Relaxed structures from a DFT study of the Σ3 (22-1)/(001)[1-10] asymmetric tilt grain boundary in fcc Ag

They can include metastable forms and reference structures, such as a clean host or a free molecule. Learned potentials proposed many of the starting structures, and made any amorphous part.

One form of the boundary (Ag38), relaxed in r2SCAN:
{"group": "P2_1/m", "cell": {"a": 8.708, "b": 2.903, "c": 26.675, "beta": 98.4}, "sites": [["Ag", "2e", 0.0021, 0.25, 0.2982], ["Ag", "2e", 0.0169, 0.75, 0.0898], ["Ag", "2e", 0.0666, 0.25, 0.4613], ["Ag", "2e", 0.0992, 0.75, 0.8338], ["Ag", "2e", 0.1281, 0.25, 0.6178], ["Ag", "2e", 0.146, 0.25, 0.0139], ["Ag", "2e", 0.1709, 0.75, 0.2133], ["Ag", "2e", 0.1942, 0.75, 0.3819], ["Ag", "2e", 0.236, 0.25, 0.7629], ["Ag", "2e", 0.2653, 0.75, 0.5405], ["Ag", "2e", 0.2735, 0.75, 0.9366], ["Ag", "2e", 0.2963, 0.25, 0.1207], ["Ag", "2e", 0.3251, 0.25, 0.3044], ["Ag", "2e", 0.3439, 0.75, 0.6864], ["Ag", "2e", 0.395, 0.25, 0.4627], ["Ag", "2e", 0.4053, 0.25, 0.8606], ["Ag", "2e", 0.4331, 0.75, 0.0396], ["Ag", "2e", 0.4666, 0.25, 0.2175], ["Ag", "2e", 0.4774, 0.25, 0.6137]]}
